Relaxed structures from a DFT study of Mo(NtBu)2(NMe2)2 adsorbed on hydroxylated monoclinic ZrO2(-111), with 4.5 bridging OH per nm²

They can include metastable forms and reference structures, such as a clean host or a free molecule. Learned potentials proposed many of the starting structures, and made any amorphous part.

A slab (C12H46MoN4O104Zr48), relaxed in r2SCAN+rVV10 with the first 60 atoms held:
215
Lattice="14.6517 0 0 -6.0015 12.1076 0 0 0 34" pbc="T T F"
H 1.131 1.659 5
H 8.457 1.659 5
H -1.87 7.713 5
H 5.456 7.713 5
H 4.787 4.628 5.131
H 12.113 4.628 5.131
H 1.786 10.682 5.131
H 9.112 10.682 5.131
O 1.123 2.537 5.399
O 8.449 2.537 5.399
O -1.877 8.591 5.399
O 5.449 8.591 5.399
O -1.787 4.908 5.664
O 5.539 4.908 5.664
O -4.788 10.962 5.664
O 2.538 10.962 5.664
O 6.414 1.026 6.315
O 13.74 1.026 6.315
O 3.413 7.08 6.315
O 10.739 7.08 6.315
O 4.381 2.537 6.561
O 11.707 2.537 6.561
Zr -0.782 3.188 6.647
Zr 6.544 3.188 6.647
O 0.921 4.54 6.63
O 8.247 4.54 6.63
O 1.38 8.591 6.561
O 8.706 8.591 6.561
Zr -3.783 9.241 6.647
Zr 3.543 9.241 6.647
O -2.079 10.593 6.63
O 5.247 10.593 6.63
Zr 4.558 0.379 7.045
Zr 11.884 0.379 7.045
Zr 1.557 6.433 7.045
Zr 8.883 6.433 7.045
Zr 2.424 2.998 7.1
Zr 9.75 2.998 7.1
Zr -0.577 9.052 7.1
Zr 6.749 9.052 7.1
O 2.529 0.853 7.176
O 9.855 0.853 7.176
O -0.472 6.906 7.176
O 6.854 6.906 7.176
Zr 0.635 0.092 7.404
Zr 7.96 0.092 7.404
Zr -2.366 6.146 7.404
Zr 4.96 6.146 7.404
O 3.163 4.921 7.742
O 10.489 4.921 7.742
O 0.162 10.975 7.742
O 7.488 10.975 7.742
O 0.56 2.258 8.026
O 7.886 2.258 8.026
O -2.441 8.312 8.026
O 4.885 8.312 8.026
O -1.381 4.368 8.24
O 5.945 4.368 8.24
O -4.381 10.422 8.24
O 2.944 10.422 8.24
O 4.784 0.67 8.985
O 12.127 0.679 8.984
O 1.807 6.735 8.979
O 9.133 6.748 9.002
O 2.851 2.815 9.316
O 10.186 2.852 9.325
O -0.14 8.904 9.31
O 7.198 8.884 9.321
O 0.374 0.139 9.549
O 7.693 0.152 9.538
O -2.631 6.207 9.545
O 4.706 6.208 9.548
Zr 2.82 4.988 9.839
Zr -0.18 11.049 9.837
Zr 7.158 11.033 9.846
Zr 10.137 5.03 9.891
O 0.903 4.297 10.019
O 8.217 4.314 10.014
O 5.23 10.367 10.01
O -2.11 10.364 10.059
Zr 0.931 2.147 10.169
Zr 8.266 2.163 10.151
Zr -2.048 8.207 10.162
Zr 5.281 8.218 10.161
Zr 3.239 10.822 10.249
Zr -1.089 4.767 10.25
Zr 6.229 4.76 10.257
Zr -4.111 10.786 10.29
O -1.05 2.623 10.402
O 6.267 2.615 10.401
O -4.038 8.671 10.44
O 3.286 8.677 10.412
Zr 4.341 1.931 10.579
Zr 11.675 1.939 10.567
Zr 1.361 7.99 10.566
Zr 8.704 7.96 10.634
O -0.5 6.77 10.85
O 2.464 0.67 10.937
O 9.811 0.721 10.871
O 6.832 6.773 10.904
O 4.285 4.078 11.086
O 11.643 4.094 11.112
O 1.315 10.144 11.096
O 8.619 10.121 11.123
O 5.395 0.215 11.413
O 12.741 0.218 11.431
O 2.379 6.246 11.425
O 9.731 6.261 11.513
O 1.2 2.52 12.201
O 8.565 2.566 12.172
O -1.754 8.584 12.176
O 5.565 8.601 12.175
O 6.543 4.627 12.368
O -0.734 4.672 12.386
O 3.619 10.721 12.385
O -3.807 10.652 12.571
O 4.001 2.017 12.675
O 11.328 2.01 12.668
O 1.028 8.058 12.656
O 8.434 8.057 12.788
Zr 9.548 0.778 13.013
Zr -0.772 6.825 13.002
Zr 6.504 6.806 13.005
Zr 2.184 0.763 13.055
O 7.668 0.033 13.235
Zr 5.642 0.525 13.339
Zr 4.728 3.924 13.317
Zr 12.072 3.938 13.305
O 4.631 6.081 13.251
Zr 1.775 9.975 13.306
Zr 12.917 0.502 13.372
O -2.68 6.089 13.355
Zr 2.603 6.547 13.365
Zr 8.994 9.945 13.452
O -5.686 12.091 13.508
Zr 9.95 6.549 13.593
Zr 7.938 3.726 13.736
O 7.002 10.458 13.714
O -1.09 2.401 13.789
O 6.254 2.401 13.809
Zr 0.61 3.747 13.782
O 2.778 4.394 13.846
O 10.113 4.384 13.833
O 3.253 8.44 13.793
Zr -2.191 9.831 13.79
Zr 4.942 9.805 13.765
O -0.172 10.495 13.78
O 8.03 5.817 13.979
O -2.214 11.979 14.031
O 0.761 5.878 14.095
O 5.067 11.992 14.14
O -3.935 8.509 14.235
O -1.114 8.119 14.639
O 5.986 8.104 14.735
O 8.959 2.028 14.751
O 1.656 2.081 14.773
O -1.268 4.384 15.036
O 5.955 4.406 15.034
O 3.048 10.451 15.019
H 6.811 8.451 15.101
H 2.433 2.439 15.216
H 9.726 2.326 15.251
H -1.279 5.285 15.382
H 5.87 5.287 15.415
H 3.041 11.338 15.396
H -1.527 7.736 15.452
O 8.938 9.579 15.54
H -4.438 11.525 15.707
N 9.642 6.649 16.076
H 8.345 10.083 16.105
N -2.772 10.227 16.074
H 3.04 0.217 16.232
H 7.636 5.995 16.244
H 9.464 4.565 16.333
H 11.134 5.151 16.26
H 7.861 7.748 16.389
C -3.574 11.43 16.358
H 0.144 6.469 16.525
Mo -3.842 8.387 16.522
H -1.024 11.343 16.463
C 10.137 5.385 16.625
C 8.289 6.782 16.626
H -0.836 9.593 16.649
C -1.516 10.424 16.81
N -2.364 7.473 16.934
H 0.312 8.09 17.194
H -1.678 4.877 17.441
C 0.013 7.069 17.428
H -3.94 11.406 17.391
H 10.151 5.413 17.721
H 8.326 6.693 17.718
H -1.701 10.54 17.886
C -1.429 6.997 17.957
N 10.152 8.834 18.064
H 0.692 6.685 18.193
C -1.725 5.53 18.312
H 7.538 9.367 18.289
H 8.432 10.907 18.254
H 11.946 5.434 18.777
C 8.195 10.027 18.858
H -0.972 5.195 19.028
H -1.289 8.862 19.069
C -1.553 7.82 19.239
C 9.483 9.291 19.253
H -3.99 11.114 19.434
H 8.43 7.426 19.642
H -2.576 7.777 19.611
H 7.659 10.361 19.748
H -0.887 7.414 20.003
C -4.25 10.242 20.034
C 9.138 8.086 20.141
H -3.329 9.739 20.328
H 10.034 7.514 20.383
H -4.762 10.585 20.935
H 8.687 8.434 21.073

A slab (C12H46MoN4O104Zr48), relaxed in r2SCAN+rVV10 with the first 60 atoms held:
215
Lattice="14.6517 0 0 -6.0015 12.1076 0 0 0 34" pbc="T T F"
H 1.131 1.659 5
H 8.457 1.659 5
H -1.87 7.713 5
H 5.456 7.713 5
H 4.787 4.628 5.131
H 12.113 4.628 5.131
H 1.786 10.682 5.131
H 9.112 10.682 5.131
O 1.123 2.537 5.399
O 8.449 2.537 5.399
O -1.877 8.591 5.399
O 5.449 8.591 5.399
O -1.787 4.908 5.664
O 5.539 4.908 5.664
O -4.788 10.962 5.664
O 2.538 10.962 5.664
O 6.414 1.026 6.315
O 13.74 1.026 6.315
O 3.413 7.08 6.315
O 10.739 7.08 6.315
O 4.381 2.537 6.561
O 11.707 2.537 6.561
Zr -0.782 3.188 6.647
Zr 6.544 3.188 6.647
O 0.921 4.54 6.63
O 8.247 4.54 6.63
O 1.38 8.591 6.561
O 8.706 8.591 6.561
Zr -3.783 9.241 6.647
Zr 3.543 9.241 6.647
O -2.079 10.593 6.63
O 5.247 10.593 6.63
Zr 4.558 0.379 7.045
Zr 11.884 0.379 7.045
Zr 1.557 6.433 7.045
Zr 8.883 6.433 7.045
Zr 2.424 2.998 7.1
Zr 9.75 2.998 7.1
Zr -0.577 9.052 7.1
Zr 6.749 9.052 7.1
O 2.529 0.853 7.176
O 9.855 0.853 7.176
O -0.472 6.906 7.176
O 6.854 6.906 7.176
Zr 0.635 0.092 7.404
Zr 7.96 0.092 7.404
Zr -2.366 6.146 7.404
Zr 4.96 6.146 7.404
O 3.163 4.921 7.742
O 10.489 4.921 7.742
O 0.162 10.975 7.742
O 7.488 10.975 7.742
O 0.56 2.258 8.026
O 7.886 2.258 8.026
O -2.441 8.312 8.026
O 4.885 8.312 8.026
O -1.381 4.368 8.24
O 5.945 4.368 8.24
O -4.381 10.422 8.24
O 2.944 10.422 8.24
O 4.789 0.672 9.011
O 12.118 0.686 8.978
O 1.803 6.723 8.987
O 9.14 6.742 8.981
O 2.877 2.817 9.344
O 10.186 2.849 9.309
O -0.135 8.91 9.325
O 7.176 8.892 9.298
O 7.691 0.149 9.55
O 0.383 0.153 9.543
O -2.635 6.207 9.539
O 4.69 6.191 9.549
Zr 2.834 4.975 9.847
Zr 10.147 5.002 9.847
Zr 7.141 11.055 9.839
Zr -0.188 11.066 9.881
O 0.912 4.297 10.018
O 8.219 4.312 9.998
O -2.115 10.361 10.048
O 5.226 10.368 10.039
Zr 0.948 2.152 10.171
Zr 8.264 2.163 10.159
Zr -1.083 4.763 10.242
Zr -2.053 8.208 10.151
Zr 5.264 8.206 10.155
Zr 6.234 4.757 10.259
Zr -4.107 10.802 10.287
Zr 3.229 10.819 10.26
O -1.044 2.632 10.391
O 6.274 2.611 10.426
O -4.044 8.668 10.444
O 3.268 8.68 10.395
Zr 11.681 1.952 10.566
Zr 1.356 7.987 10.576
Zr 8.668 7.99 10.558
Zr 4.362 1.886 10.652
O -0.494 6.759 10.839
O 2.472 0.687 10.946
O 9.808 0.726 10.878
O 6.819 6.772 10.859
O 4.309 4.059 11.145
O 11.636 4.096 11.094
O 1.308 10.142 11.14
O 8.608 10.139 11.071
O 12.759 0.27 11.406
O 2.399 6.238 11.438
O 9.703 6.254 11.447
O 5.39 0.176 11.514
O 1.195 2.512 12.213
O 8.582 2.585 12.173
O 5.5 8.54 12.165
O -1.723 8.59 12.164
O -0.721 4.649 12.374
O 6.617 4.691 12.385
O 3.593 10.737 12.395
O -3.829 10.696 12.509
O 11.332 2.032 12.668
O 1.01 8.045 12.675
O 8.349 8.054 12.653
O 3.995 1.975 12.781
Zr 9.524 0.798 13.013
Zr -0.74 6.78 12.979
Zr 6.532 6.835 13.009
Zr 2.169 0.735 13.078
O -2.682 6.112 13.198
Zr 4.776 3.922 13.327
Zr 12.071 3.961 13.303
O 4.663 6.061 13.316
Zr 1.76 9.964 13.342
O 7.651 0.012 13.35
Zr 12.892 0.52 13.358
Zr 2.636 6.519 13.375
Zr 9.961 6.608 13.385
Zr 8.943 9.936 13.373
Zr 5.623 0.506 13.54
O 6.914 10.494 13.496
O -5.708 12.087 13.551
O 6.298 2.426 13.748
Zr 4.948 9.806 13.741
O -1.096 2.422 13.826
Zr 0.6 3.719 13.79
Zr 7.984 3.8 13.753
O 3.237 8.431 13.762
Zr -2.304 9.723 13.751
O 2.827 4.363 13.897
O 10.133 4.455 13.862
O -4.068 8.546 13.943
O -0.213 10.417 13.951
O 0.786 5.845 14.075
O 8.107 5.934 14.091
O -2.297 11.867 14.126
O 5.048 12.033 14.152
O 9.033 2.111 14.726
O -1.234 7.963 14.675
O 6.051 8.147 14.718
O 1.676 2.078 14.799
O 6.129 4.397 15.037
O -1.306 4.46 15.012
O 3.15 10.405 15.032
H 2.471 2.568 15.051
H 6.904 8.45 15.091
H 9.825 2.423 15.177
H -0.536 8.306 15.256
H 6.128 5.279 15.427
H -1.309 5.355 15.371
O 8.531 9.518 15.362
H 3.231 11.309 15.355
H 7.866 10.105 15.735
H 3.906 1.427 16.016
H 2.544 8.105 16.038
H -4.576 10.784 15.997
N 5.809 0.499 16.058
H 5.298 2.543 16.069
N -2.645 9.946 16.192
H 7.505 1.729 16.287
H 1.163 6.998 16.294
H -3.299 11.979 16.258
C 4.898 1.593 16.439
H 1.821 12.103 16.429
H -4.088 8.461 16.506
C -3.644 10.984 16.529
H -2.408 7.879 16.562
C 7.115 0.786 16.669
Mo -0.862 10.775 16.74
C 1.906 7.632 16.787
C -3.072 8.691 16.841
N 0.382 9.521 16.779
H 2.528 6.995 17.422
H 4.797 1.664 17.527
H 2.927 10.023 17.5
C 1.226 8.705 17.643
H -3.857 10.957 17.603
H 7.025 0.853 17.762
H -3.076 8.812 17.929
H -0.399 7.404 18.25
C 2.294 9.599 18.28
N -1.242 11.193 18.381
C 0.365 8.033 18.713
H 1.83 10.409 18.843
H 2.918 9.012 18.959
H 2.871 0.698 19.257
H -0.132 8.783 19.326
H 0.984 7.407 19.36
H 4.401 1.511 19.623
H -3.37 10.324 19.828
C -1.512 11.449 19.776
C 3.751 0.682 19.901
H 6.469 0.157 20.132
H -1.939 9.356 20.208
C -2.405 10.333 20.334
H 0.312 10.554 20.56
C -0.199 11.516 20.563
H 3.431 0.83 20.934
H -2.575 10.501 21.399
H -0.405 11.793 21.599

A slab (C12H46MoN4O104Zr48), relaxed in r2SCAN+rVV10 with the first 60 atoms held:
215
Lattice="14.6517 0 0 -6.0015 12.1076 0 0 0 34" pbc="T T F"
H 1.131 1.659 5
H 8.457 1.659 5
H -1.87 7.713 5
H 5.456 7.713 5
H 4.787 4.628 5.131
H 12.113 4.628 5.131
H 1.786 10.682 5.131
H 9.112 10.682 5.131
O 1.123 2.537 5.399
O 8.449 2.537 5.399
O -1.877 8.591 5.399
O 5.449 8.591 5.399
O -1.787 4.908 5.664
O 5.539 4.908 5.664
O -4.788 10.962 5.664
O 2.538 10.962 5.664
O 6.414 1.026 6.315
O 13.74 1.026 6.315
O 3.413 7.08 6.315
O 10.739 7.08 6.315
O 4.381 2.537 6.561
O 11.707 2.537 6.561
Zr -0.782 3.188 6.647
Zr 6.544 3.188 6.647
O 0.921 4.54 6.63
O 8.247 4.54 6.63
O 1.38 8.591 6.561
O 8.706 8.591 6.561
Zr -3.783 9.241 6.647
Zr 3.543 9.241 6.647
O -2.079 10.593 6.63
O 5.247 10.593 6.63
Zr 4.558 0.379 7.045
Zr 11.884 0.379 7.045
Zr 1.557 6.433 7.045
Zr 8.883 6.433 7.045
Zr 2.424 2.998 7.1
Zr 9.75 2.998 7.1
Zr -0.577 9.052 7.1
Zr 6.749 9.052 7.1
O 2.529 0.853 7.176
O 9.855 0.853 7.176
O -0.472 6.906 7.176
O 6.854 6.906 7.176
Zr 0.635 0.092 7.404
Zr 7.96 0.092 7.404
Zr -2.366 6.146 7.404
Zr 4.96 6.146 7.404
O 3.163 4.921 7.742
O 10.489 4.921 7.742
O 0.162 10.975 7.742
O 7.488 10.975 7.742
O 0.56 2.258 8.026
O 7.886 2.258 8.026
O -2.441 8.312 8.026
O 4.885 8.312 8.026
O -1.381 4.368 8.24
O 5.945 4.368 8.24
O -4.381 10.422 8.24
O 2.944 10.422 8.24
O 4.807 0.681 8.979
O 12.134 0.694 9.002
O 1.783 6.723 8.985
O 9.126 6.733 8.984
O 2.861 2.85 9.31
O 10.199 2.83 9.322
O -0.15 8.869 9.316
O 7.185 8.906 9.324
O 0.369 0.153 9.545
O 7.707 0.154 9.548
O -2.627 6.193 9.548
O 4.692 6.206 9.538
Zr 2.821 4.995 9.836
Zr 10.159 4.979 9.846
Zr -0.181 11.042 9.84
Zr 7.136 11.083 9.89
O 8.231 4.313 10.01
O -2.098 10.351 10.019
O 5.216 10.368 10.015
O 0.89 4.31 10.059
Zr 0.953 2.153 10.162
Zr 8.282 2.164 10.16
Zr 6.24 4.768 10.249
Zr -2.07 8.201 10.169
Zr 5.265 8.217 10.151
Zr -1.11 4.732 10.29
Zr -4.09 10.82 10.25
Zr 3.228 10.814 10.257
O -1.037 2.617 10.44
O 6.286 2.624 10.411
O -4.051 8.677 10.402
O 3.266 8.668 10.402
Zr 4.361 1.937 10.566
Zr 11.705 1.906 10.634
Zr 1.34 7.985 10.579
Zr 8.674 7.993 10.567
O 2.501 0.716 10.85
O 9.833 0.719 10.903
O -0.537 6.724 10.936
O 6.81 6.774 10.871
O 4.316 4.09 11.096
O 11.619 4.067 11.123
O 1.284 10.132 11.086
O 8.642 10.147 11.112
O 5.38 0.193 11.425
O 2.394 6.269 11.413
O 9.741 6.272 11.431
O 12.732 0.207 11.512
O 1.246 2.53 12.176
O 8.565 2.547 12.175
O -1.801 8.574 12.201
O 5.564 8.619 12.172
O 6.619 4.667 12.386
O -3.736 10.726 12.387
O 3.543 10.681 12.368
O -0.807 4.599 12.571
O 4.029 2.004 12.657
O 1 8.071 12.675
O 8.327 8.064 12.669
O 11.433 2.002 12.787
Zr 2.229 0.771 13.002
Zr 9.505 0.752 13.005
Zr 6.547 6.832 13.013
Zr -0.817 6.817 13.055
O 4.666 6.087 13.235
O 7.631 0.027 13.251
Zr 4.776 3.922 13.306
Zr 2.641 6.579 13.339
Zr 1.728 9.978 13.317
Zr 9.071 9.991 13.305
O 0.321 0.035 13.357
Zr 5.603 0.493 13.365
Zr 9.916 6.555 13.372
Zr 11.994 3.89 13.451
O -2.685 6.036 13.509
Zr 12.951 0.495 13.592
O 10.002 4.404 13.714
Zr 4.937 9.78 13.737
O 6.254 2.386 13.793
Zr 0.809 3.777 13.789
Zr 7.942 3.751 13.765
O 2.828 4.442 13.78
O -4.091 8.454 13.789
O 3.252 8.455 13.809
Zr -2.391 9.8 13.782
O -0.223 10.448 13.846
O 7.111 10.437 13.832
O 0.786 5.925 14.031
O 5.03 11.872 13.979
O 8.067 5.938 14.14
O -2.24 11.931 14.094
O -0.936 2.456 14.232
O 1.886 2.067 14.638
O 8.988 2.051 14.736
O -1.345 8.135 14.773
O 5.957 8.081 14.752
O 6.048 4.397 15.019
O -4.27 10.436 15.038
O 2.956 10.46 15.033
H 9.814 2.401 15.098
H -0.568 8.493 15.216
H 6.725 8.379 15.251
H 6.041 5.284 15.397
H -4.281 11.336 15.386
H 2.873 11.342 15.414
H 1.475 1.685 15.452
O 11.931 3.511 15.539
H -1.45 5.466 15.697
N 12.653 0.586 16.074
H 11.336 4.013 16.105
N 0.219 4.175 16.072
H 0.02 6.272 16.231
H 6.491 10.608 16.33
H 8.155 11.209 16.257
H 4.654 12.016 16.255
H 10.859 1.666 16.374
C -0.589 5.374 16.353
H 3.134 0.381 16.519
Mo -0.843 2.332 16.522
H 1.963 5.3 16.457
C 11.299 0.709 16.626
C 7.157 11.433 16.622
H 2.157 3.551 16.658
C 1.473 4.381 16.81
N 0.64 1.429 16.938
H 3.322 2.016 17.143
C 3.018 1.003 17.408
H -0.961 5.349 17.384
H -4.7 10.941 17.48
H 11.338 0.637 17.719
H 7.172 11.461 17.718
H 1.283 4.505 17.883
C 1.583 0.958 17.957
N 13.145 2.771 18.064
H 3.704 0.633 18.174
H 10.514 3.182 18.326
H 11.333 4.761 18.274
C -4.73 11.61 18.34
H -5.707 11.535 18.816
C 11.148 3.874 18.884
H 1.778 2.836 19.038
H -3.974 11.277 19.054
C 1.486 1.805 19.226
C 12.475 3.202 19.262
H -1.102 5.09 19.419
H 0.465 1.795 19.603
H 11.54 1.279 19.668
H 10.61 4.187 19.782
H 2.145 1.393 19.993
C -1.291 4.201 20.02
C 12.205 1.987 20.161
H -0.334 3.752 20.283
H 13.135 1.473 20.408
H -1.795 4.508 20.939
H 11.734 2.315 21.09

A slab (H16O104Zr48), relaxed in r2SCAN+rVV10 with the first 60 atoms held:
168
Lattice="14.6517 0 0 -6.0015 12.1076 0 0 0 27" pbc="T T F"
H 1.131 1.659 5
H 8.457 1.659 5
H -1.87 7.713 5
H 5.456 7.713 5
H 4.787 4.628 5.131
H 12.113 4.628 5.131
H 1.786 10.682 5.131
H 9.112 10.682 5.131
O 1.123 2.537 5.399
O 8.449 2.537 5.399
O -1.877 8.591 5.399
O 5.449 8.591 5.399
O -1.787 4.908 5.664
O 5.539 4.908 5.664
O -4.788 10.962 5.664
O 2.538 10.962 5.664
O 6.414 1.026 6.315
O 13.74 1.026 6.315
O 3.413 7.08 6.315
O 10.739 7.08 6.315
O 4.381 2.537 6.561
O 11.707 2.537 6.561
Zr -0.782 3.188 6.647
Zr 6.544 3.188 6.647
O 0.921 4.54 6.63
O 8.247 4.54 6.63
O 1.38 8.591 6.561
O 8.706 8.591 6.561
Zr -3.783 9.241 6.647
Zr 3.543 9.241 6.647
O -2.079 10.593 6.63
O 5.247 10.593 6.63
Zr 4.558 0.379 7.045
Zr 11.884 0.379 7.045
Zr 1.557 6.433 7.045
Zr 8.883 6.433 7.045
Zr 2.424 2.998 7.1
Zr 9.75 2.998 7.1
Zr -0.577 9.052 7.1
Zr 6.749 9.052 7.1
O 2.529 0.853 7.176
O 9.855 0.853 7.176
O -0.472 6.906 7.176
O 6.854 6.906 7.176
Zr 0.635 0.092 7.404
Zr 7.96 0.092 7.404
Zr -2.366 6.146 7.404
Zr 4.96 6.146 7.404
O 3.163 4.921 7.742
O 10.489 4.921 7.742
O 0.162 10.975 7.742
O 7.488 10.975 7.742
O 0.56 2.258 8.026
O 7.886 2.258 8.026
O -2.441 8.312 8.026
O 4.885 8.312 8.026
O -1.381 4.368 8.24
O 5.945 4.368 8.24
O -4.381 10.422 8.24
O 2.944 10.422 8.24
O 4.802 0.683 8.984
O 12.127 0.681 8.988
O 1.799 6.735 8.988
O 9.127 6.733 8.988
O 2.863 2.842 9.317
O 10.194 2.84 9.32
O -0.135 8.893 9.317
O 7.191 8.895 9.317
O 0.367 0.15 9.546
O 7.694 0.15 9.546
O -2.631 6.203 9.546
O 4.694 6.205 9.545
Zr 2.824 4.995 9.844
Zr 10.152 4.992 9.843
Zr -0.176 11.047 9.843
Zr 7.149 11.046 9.843
O 0.895 4.307 10.011
O 8.226 4.307 10.01
O -2.103 10.362 10.006
O 5.221 10.359 10.009
Zr 0.938 2.161 10.169
Zr 8.265 2.161 10.171
Zr -2.06 8.217 10.168
Zr 5.264 8.216 10.17
Zr -1.091 4.764 10.264
Zr 6.236 4.766 10.261
Zr -4.092 10.818 10.261
Zr 3.232 10.816 10.264
O -1.05 2.618 10.425
O 6.278 2.619 10.42
O -4.048 8.672 10.422
O 3.276 8.668 10.422
Zr 4.349 1.934 10.579
Zr 11.673 1.929 10.588
Zr 1.347 7.985 10.586
Zr 8.675 7.987 10.584
O 2.481 0.719 10.882
O 9.807 0.717 10.886
O -0.521 6.773 10.889
O 6.809 6.775 10.883
O 4.31 4.086 11.106
O 11.633 4.086 11.121
O 1.306 10.134 11.11
O 8.634 10.136 11.111
O 5.373 0.197 11.432
O 12.696 0.186 11.44
O 2.37 6.243 11.442
O 9.714 6.246 11.438
O 1.243 2.563 12.194
O 8.563 2.557 12.197
O -1.752 8.616 12.189
O 5.57 8.618 12.196
O -0.728 4.672 12.402
O 6.617 4.664 12.394
O -3.71 10.712 12.396
O 3.603 10.712 12.398
O 4.01 2.008 12.681
O 11.329 1.999 12.692
O 1.007 8.054 12.693
O 8.338 8.054 12.686
Zr 2.219 0.768 13.022
Zr 9.542 0.759 13.026
Zr -0.776 6.83 13.03
Zr 6.544 6.819 13.023
O 0.326 0.012 13.247
O 4.648 6.073 13.241
O 7.645 0.015 13.266
Zr 4.755 3.928 13.324
Zr 12.087 3.917 13.333
O -2.669 6.065 13.339
Zr 1.744 9.977 13.338
Zr 9.085 9.974 13.334
Zr 5.616 0.495 13.369
Zr 12.948 0.478 13.376
Zr 2.618 6.541 13.382
Zr 9.941 6.533 13.377
O -1.072 2.379 13.776
O 6.254 2.391 13.795
Zr 0.635 3.737 13.787
Zr 7.954 3.736 13.788
O -4.077 8.427 13.823
O 3.255 8.439 13.794
Zr -2.354 9.813 13.776
Zr 4.948 9.787 13.788
O -0.232 10.443 13.803
O 2.801 4.388 13.872
O 10.118 4.379 13.865
O 7.13 10.436 13.875
O 0.761 5.883 14.107
O 8.088 5.895 14.117
O 5.088 11.94 14.112
O -2.24 11.972 14.12
O 1.636 2.013 14.762
O 8.961 2.008 14.765
O -1.397 8.098 14.77
O 5.96 8.062 14.763
O -1.229 4.344 15.049
O 6.049 4.396 15.026
O -4.258 10.447 15.029
O 3.049 10.441 15.029
H 2.387 2.281 15.301
H 9.716 2.29 15.292
H -2.071 7.605 15.25
H 6.714 8.346 15.29
H 6.038 5.272 15.427
H -4.265 11.325 15.427
H 3.035 11.316 15.433
H -1.181 5.214 15.459

The free adsorbate (C12H30MoN4), relaxed in r2SCAN+rVV10:
47
C12H30MoN4
Mo -0.16 0.098 -0.751
C 1.916 -2.837 0.816
C 2.282 -1.361 0.619
C 3.635 -1.248 -0.093
C 2.344 -0.65 1.974
N 1.281 -0.751 -0.213
H 1.863 -3.346 -0.147
H 0.943 -2.922 1.304
H 2.665 -3.338 1.434
H 3.895 -0.199 -0.245
H 4.421 -1.718 0.502
H 3.593 -1.738 -1.066
H 1.382 -0.725 2.482
H 2.578 0.406 1.834
H 3.111 -1.099 2.61
C -0.758 2.01 2.526
C -1.745 1.097 1.79
C -1.986 -0.183 2.597
C -3.072 1.833 1.569
N -1.201 0.752 0.504
H 0.19 1.493 2.679
H -0.569 2.911 1.94
H -1.16 2.303 3.498
H -2.669 -0.843 2.061
H -1.046 -0.714 2.75
H -2.42 0.053 3.572
H -2.911 2.737 0.979
H -3.517 2.118 2.526
H -3.777 1.194 1.035
C -0.329 2.818 -2.05
N 0.444 1.609 -1.857
C 1.705 1.651 -2.566
H -0.583 2.962 -3.11
H -1.255 2.777 -1.48
H 0.241 3.702 -1.727
H 1.549 1.739 -3.65
H 2.282 0.748 -2.375
H 2.303 2.52 -2.25
C -0.686 -2.308 -2.503
N -1.245 -1.194 -1.768
C -2.687 -1.138 -1.884
H -1.115 -3.26 -2.157
H 0.395 -2.35 -2.373
H -0.9 -2.224 -3.578
H -3.143 -2.077 -1.537
H -2.996 -0.991 -2.929
H -3.087 -0.318 -1.291
